Relaxed surfaces of Ca2TaN3 (Cmc21)

Miller indices refer to the conventional cell with roughly a = 11.3 Å, b = 6.7 Å, c = 5.1 Å. A slab's termination, or an adsorbate's site, needn't be the most stable one. Unless it was free, the lattice is the bulk crystal's, which may come from another functional.

A (100) slab (8 Ca, 12 N and 4 Ta atoms), relaxed in r2SCAN:
24
Lattice="5.1236 0 0 0 6.6959 0 0 0 24.428" pbc="T T F"
Ca 2.541 1.103 7.558
Ca 5.103 5.593 7.558
N 0.144 1.202 7.797
N 2.706 5.494 7.797
N 3.013 2.507 9.349
N 0.451 4.189 9.349
Ta 4.96 2.267 9.364
Ta 2.399 4.429 9.364
N 0.122 1.293 11.003
N 2.683 5.403 11.003
Ca 2.564 1.097 11.242
Ca 0.003 5.599 11.242
Ca 0.003 2.251 13.186
Ca 2.564 4.445 13.186
N 2.683 2.055 13.425
N 0.122 4.641 13.425
N 0.451 0.841 15.079
Ta 2.399 1.081 15.064
Ta 4.96 5.615 15.064
N 3.013 5.855 15.079
N 2.706 2.146 16.631
N 0.144 4.55 16.631
Ca 5.103 2.245 16.87
Ca 2.541 4.451 16.87
